Relaxed surfaces of WO6Mo (Pmn21)

Miller indices refer to the conventional cell with roughly a = 3.7 Å, b = 13.8 Å, c = 3.9 Å. A slab's termination, or an adsorbate's site, needn't be the most stable one. Unless it was free, the lattice is the bulk crystal's, which may come from another functional.

A (010) slab (2 Mo, 12 O and 2 W atoms), relaxed in r2SCAN+rVV10:
16
Lattice="3.7029 0 0 0 3.834 0 0 0 27.9542" pbc="T T F"
O 0 3.73 7.352
W 0 3.643 9.03
O 0 1.852 9.288
O 1.851 0.007 9.559
O 0 3.828 11.438
O 1.851 1.989 11.712
Mo 1.851 0.253 11.966
O 1.851 0.122 13.629
O 0 2.039 14.326
Mo 0 2.17 15.988
O 0 0.072 16.242
O 1.851 1.912 16.516
O 0 1.924 18.395
O 1.851 3.769 18.666
W 1.851 1.726 18.924
O 1.851 1.813 20.603

A (010) slab (2 Mo, 12 O and 2 W atoms), relaxed in r2SCAN+rVV10:
16
Lattice="3.7029 0 0 0 3.834 0 0 0 27.9066" pbc="T T F"
O 0 2.039 7.354
Mo 0 2.168 9.014
O 0 0.074 9.266
O 1.851 1.912 9.546
O 0 1.924 11.422
O 1.851 3.77 11.687
W 1.851 1.723 11.948
O 1.851 1.813 13.629
O 0 3.73 14.278
W 0 3.64 15.959
O 0 1.853 16.219
O 1.851 0.007 16.484
O 0 3.829 18.361
O 1.851 1.991 18.641
Mo 1.851 0.251 18.893
O 1.851 0.122 20.552

A (010) slab (4 Mo, 24 O and 4 W atoms), relaxed in r2SCAN+rVV10 with the first 18 atoms held:
32
Lattice="3.7029 0 0 0 3.834 0 0 0 41.7562" pbc="T T F"
O 1.851 1.814 13.636
O 0 3.731 14.271
W 0 3.638 15.953
O 0 1.852 16.21
O 1.851 0.007 16.479
O 0 3.829 18.345
O 1.851 1.991 18.625
Mo 1.851 0.255 18.874
O 1.851 0.121 20.537
O 0 2.038 21.22
Mo 0 2.172 22.882
O 0 0.074 23.131
O 1.851 1.913 23.411
O 0 1.924 25.277
O 1.851 3.769 25.546
W 1.851 1.721 25.804
O 1.851 1.814 27.485
O 0 3.731 28.121
O 0 2.039 7.361
Mo 0 2.168 9.021
O 0 0.074 9.272
O 1.851 1.913 9.553
O 0 1.925 11.428
O 1.851 3.77 11.694
W 1.851 1.723 11.954
W 0 3.64 29.802
O 0 1.853 30.062
O 1.851 0.008 30.328
O 0 3.83 32.203
O 1.851 1.991 32.484
Mo 1.851 0.251 32.735
O 1.851 0.122 34.395
